Relaxed structures: P2/c YTaO4(001) on 4H SiC(11-20)

2 cells of YTaO4(001) on 1 of SiC(11-20), with [010] along [1-100]; the film is strained by −1.5% and −2.0% in the plane and +1.4% along its normal. The learned potential PET-MAD placed the film on the substrate, for up to three pairs of terminations. DFT then relaxed up to 6 Å on each side of the interface, with the rest of the substrate held and the rest of the film rigid, and the same atoms of each slab alone.

The interface (48 C, 56 O, 48 Si, 14 Ta and 14 Y atoms), relaxed in r2SCAN+rVV10:
180
Lattice="5.3243 0 0 0 10.0628 0 0 0 50.4" pbc="T T F"
C 2.645 1.851 7.148
C 0.902 4.351 7.23
C 2.679 6.88 7.153
C 4.418 9.383 7.231
Si 2.85 0.123 7.39
Si 1.081 2.62 7.418
Si 2.468 5.153 7.393
Si 4.242 7.652 7.419
Si 3.545 2.509 8.639
Si 1.777 7.544 8.64
C 5.302 1.866 8.686
C 3.55 4.388 8.684
Si 5.302 5.022 8.665
C 0.02 6.898 8.687
C 1.769 9.423 8.684
Si 0.018 10.053 8.667
C 2.665 1.886 10.224
C 0.871 4.41 10.236
C 2.658 6.919 10.223
C 4.45 9.441 10.239
Si 0.885 2.518 10.255
Si 2.649 5.029 10.251
Si 4.438 7.549 10.255
Si 2.672 10.06 10.251
C 5.322 1.882 11.775
Si 3.547 2.513 11.769
C 3.547 4.406 11.772
Si 5.322 5.027 11.775
C 0.002 6.913 11.775
Si 1.776 7.545 11.769
C 1.777 9.437 11.772
Si 0.002 10.059 11.775
C 2.662 1.884 13.309
Si 0.887 2.515 13.309
C 0.887 4.407 13.309
Si 2.662 5.03 13.309
C 2.662 6.916 13.309
Si 4.437 7.546 13.309
C 4.437 9.438 13.309
Si 2.662 10.062 13.309
C 0 1.884 14.846
Si 3.549 2.515 14.846
C 3.549 4.407 14.846
Si 0 5.03 14.846
C 0 6.916 14.846
Si 1.775 7.546 14.846
C 1.775 9.438 14.846
Si 0 10.062 14.846
C 2.662 1.884 16.383
Si 0.887 2.515 16.383
C 0.887 4.407 16.383
Si 2.662 5.03 16.383
C 2.662 6.916 16.383
Si 4.437 7.546 16.383
C 4.437 9.438 16.383
Si 2.662 10.062 16.383
C 0 1.884 17.92
Si 3.549 2.515 17.92
C 3.549 4.407 17.92
Si 0 5.03 17.92
C 0 6.916 17.92
Si 1.775 7.546 17.92
C 1.775 9.438 17.92
Si 0 10.062 17.92
C 2.67 6.915 19.45
Si 2.664 0 19.457
C 2.653 1.885 19.457
Si 0.877 2.514 19.469
C 0.885 4.406 19.455
Si 2.661 5.029 19.456
Si 4.445 7.546 19.464
C 4.44 9.439 19.46
C 5.301 1.881 21.017
Si 3.525 2.522 20.995
C 3.542 4.411 20.988
Si 5.321 5.025 20.989
C 0.016 6.917 21.006
Si 1.79 7.553 20.975
C 1.788 9.445 20.992
Si 0.007 10.058 20.996
C 2.621 1.893 22.538
C 0.885 4.395 22.524
C 2.708 6.905 22.498
C 4.446 9.439 22.54
Si 2.671 0.01 22.553
Si 0.837 2.506 22.582
Si 2.663 5.017 22.551
Si 4.461 7.547 22.565
Si 1.773 7.608 23.895
Si 3.5 2.595 24.017
C 3.56 4.422 24.048
Si 5.277 5.034 24.002
C 1.802 9.444 24.046
Si 0.079 10.032 24.029
C 0.063 6.9 24.074
C 5.223 1.852 24.18
O 2.512 2.155 25.368
O 0.692 4.345 25.355
O 4.742 9.203 25.393
O 2.179 7.135 25.471
Ta 0.721 2.484 26.15
Ta 0.31 7.599 26.188
Y 2.925 0.022 26.267
Y 2.727 5.089 26.297
O 4.701 1.45 26.939
O 4.482 6.379 26.925
O 1.238 8.946 27.382
O 1.159 3.794 27.633
O 1.828 1.457 27.684
O 1.586 6.531 27.754
O 3.731 3.974 27.996
O 3.82 8.909 27.993
Y 0.079 0.338 28.85
Ta 2.53 2.862 28.911
Y 0.026 5.34 28.89
Ta 2.482 7.871 28.854
O 3.739 1.653 29.676
O 3.683 6.691 29.654
O 1.786 9.207 30.087
O 1.804 4.166 30.179
O 1.155 1.811 30.308
O 1.144 6.846 30.327
O 4.535 4.282 30.715
O 4.535 9.314 30.715
Y 2.867 0.608 31.549
Ta 0.404 3.14 31.547
Y 2.867 5.64 31.549
Ta 0.404 8.171 31.547
O 4.524 1.974 32.367
O 4.524 7.005 32.367
O 1.149 4.456 32.802
O 1.149 9.488 32.802
O 1.772 2.1 32.953
O 1.772 7.131 32.953
O 3.719 4.585 33.389
O 3.719 9.616 33.389
Y 0.05 0.916 34.207
Ta 2.515 3.417 34.207
Y 0.05 5.948 34.207
Ta 2.515 8.448 34.207
O 3.707 2.273 35.04
O 3.707 7.305 35.04
O 1.792 4.743 35.472
O 1.792 9.774 35.472
O 1.126 2.406 35.613
O 1.126 7.437 35.613
O 4.535 4.875 36.045
O 4.535 9.906 36.045
Y 2.867 1.201 36.879
Ta 0.404 3.732 36.877
Y 2.867 6.232 36.879
Ta 0.404 8.764 36.877
O 4.524 2.566 37.696
O 4.524 7.597 37.696
O 1.192 0.017 38.069
O 1.192 5.048 38.069
O 1.765 2.678 38.349
O 1.765 7.709 38.349
O 3.78 0.101 38.702
O 3.78 5.133 38.702
Ta 2.573 4.004 39.539
Ta 2.573 9.035 39.539
Y 0.07 1.482 39.551
Y 0.07 6.514 39.551
O 3.777 2.872 40.423
O 3.777 7.904 40.423
O 1.723 0.279 40.632
O 1.723 5.311 40.632
O 1.224 2.868 41.142
O 1.224 7.899 41.142
O 4.47 0.451 41.445
O 4.47 5.482 41.445
Y 2.839 1.645 42.213
Ta 0.256 4.17 42.219
Y 2.839 6.676 42.213
Ta 0.256 9.202 42.219
O 4.406 3.091 43.139
O 4.406 8.123 43.139
O 1.463 0.051 43.266
O 1.463 5.083 43.266

The strained slab of P2/c YTaO4(001) alone (56 O, 14 Ta and 14 Y atoms), relaxed in r2SCAN+rVV10:
84
Lattice="5.3243 0 0 0 10.0628 0 0 0 32" pbc="T T F"
O 1.447 1.756 6.96
O 1.447 6.788 6.96
O 4.406 3.734 7.088
O 4.406 8.765 7.088
Y 2.823 0.137 7.986
Ta 0.242 2.647 8.019
Y 2.823 5.168 7.986
Ta 0.242 7.678 8.019
O 4.438 1.329 8.766
O 4.438 6.361 8.766
O 1.213 3.962 9.088
O 1.213 8.994 9.088
O 1.687 1.521 9.575
O 1.687 6.552 9.575
O 3.771 3.932 9.783
O 3.771 8.964 9.783
Y 0.053 0.311 10.657
Ta 2.546 2.818 10.675
Y 0.053 5.343 10.657
Ta 2.546 7.85 10.675
O 3.751 1.679 11.504
O 3.751 6.71 11.504
O 1.755 4.154 11.868
O 1.755 9.185 11.868
O 1.166 1.785 12.14
O 1.166 6.816 12.14
O 4.517 4.253 12.504
O 4.517 9.285 12.504
Y 2.849 0.579 13.338
Ta 0.386 3.111 13.336
Y 2.849 5.611 13.338
Ta 0.386 8.142 13.336
O 4.505 1.944 14.155
O 4.505 6.976 14.155
O 1.131 4.427 14.591
O 1.131 9.458 14.591
O 1.754 2.071 14.742
O 1.754 7.102 14.742
O 3.7 4.555 15.178
O 3.7 9.587 15.178
Y 0.032 0.887 15.996
Ta 2.497 3.387 15.996
Y 0.032 5.918 15.996
Ta 2.497 8.419 15.996
O 3.689 2.244 16.829
O 3.689 7.275 16.829
O 1.774 4.714 17.261
O 1.774 9.745 17.261
O 1.107 2.376 17.402
O 1.107 7.408 17.402
O 4.517 4.846 17.834
O 4.517 9.877 17.834
Y 2.849 1.171 18.668
Ta 0.386 3.703 18.666
Y 2.849 6.203 18.668
Ta 0.386 8.735 18.666
O 4.505 2.537 19.485
O 4.505 7.568 19.485
O 1.173 5.019 19.858
O 1.173 10.05 19.858
O 1.747 2.648 20.138
O 1.747 7.68 20.138
O 3.762 0.072 20.491
O 3.762 5.104 20.491
Y 0.052 1.453 21.34
Ta 2.554 3.974 21.328
Y 0.052 6.484 21.34
Ta 2.554 9.006 21.328
O 3.759 2.843 22.212
O 3.759 7.874 22.212
O 1.705 0.25 22.421
O 1.705 5.281 22.421
O 1.206 2.839 22.931
O 1.206 7.87 22.931
O 4.451 0.421 23.234
O 4.451 5.453 23.234
Y 2.821 1.615 24.002
Ta 0.238 4.141 24.009
Y 2.821 6.647 24.002
Ta 0.238 9.173 24.009
O 4.388 3.062 24.928
O 4.388 8.094 24.928
O 1.444 0.022 25.055
O 1.444 5.053 25.055
